Relaxed surfaces of RbTaW2Se6 (P-62m)

Miller indices refer to the conventional cell with roughly a = 5.8 Å, c = 8.9 Å. A slab's termination, or an adsorbate's site, needn't be the most stable one. Unless it was free, the lattice is the bulk crystal's, which may come from another functional.

A (10-13) slab (5 Rb, 30 Se, 5 Ta and 10 W atoms), relaxed in r2SCAN+rVV10 with the first 25 atoms held:
50
Lattice="5.8278 0 0 2.9139 17.5332 0 0 0 30.6689" pbc="T T F"
Se 1.922 10.956 12.228
Se 4.836 16.983 12.539
Ta 2.914 13.274 12.79
Se 4.836 9.566 13.04
Se 7.749 15.592 13.351
W 5.828 11.822 13.638
Se 1.984 8.082 13.906
Rb 2.914 2.329 14.062
Se 4.898 14.108 14.218
W 2.914 10.369 14.486
Se 4.836 6.598 14.773
Se 7.749 12.624 15.084
Ta 5.828 8.916 15.334
Se 1.922 5.208 15.585
Se 4.836 11.234 15.896
W 2.914 7.463 16.183
Se 4.898 3.724 16.451
Rb 2.914 15.503 16.607
Se 1.984 9.75 16.763
W 5.828 6.01 17.031
Se 1.922 2.24 17.318
Se 4.836 8.266 17.629
Ta 2.914 4.558 17.879
Se 4.836 0.849 18.13
Se 1.922 6.875 18.441
Se 2.086 1.1 8.016
Rb 3.715 12.32 8.42
Se 7.952 17.091 8.804
Se 4.854 15.246 9.626
W 0.776 1.42 9.967
Ta 5.811 17.474 10.233
Se 7.746 13.951 10.492
Se 1.341 3.483 10.93
W 2.945 16.206 11.064
Se 4.901 12.421 11.384
Se 4.787 0.976 11.691
Rb 5.812 6.443 11.707
W 5.825 14.726 11.933
W 5.837 3.117 18.734
Se 4.778 16.875 18.925
Rb 5.694 11.347 19.198
Se 4.886 5.404 19.308
Se 7.148 14.352 19.516
W 2.949 1.635 19.586
Se 1.948 3.9 20.19
Ta 5.824 0.373 20.421
W 6.633 16.401 20.601
Se 4.857 2.597 21.033
Se 2.16 0.688 21.829
Se 7.929 16.622 22.562
